Relaxed crystal structures

BiInS3 (Pnma), relaxed in HSE06+D3:
{"group": "Pnma", "cell": {"a": 9.133, "b": 3.858, "c": 12.95}, "sites": [["In", "4c", 0.1587, 0.25, 0.0436], ["Bi", "4c", 0.0123, 0.25, 0.6573], ["S", "4c", -0.0023, 0.25, 0.8842], ["S", "4c", 0.1583, 0.25, 0.4788], ["S", "4c", 0.3066, 0.25, 0.2119]]}

ZrSnSe3 (Pnma), relaxed in HSE06+D3:
{"group": "Pnma", "cell": {"a": 9.403, "b": 3.808, "c": 14.091}, "sites": [["Zr", "4c", 0.1624, 0.25, 0.0489], ["Sn", "4c", 0.0394, 0.25, 0.6668], ["Se", "4c", 0.0147, 0.25, 0.8874], ["Se", "4c", 0.1649, 0.25, 0.4847], ["Se", "4c", 0.2709, 0.25, 0.2216]]}
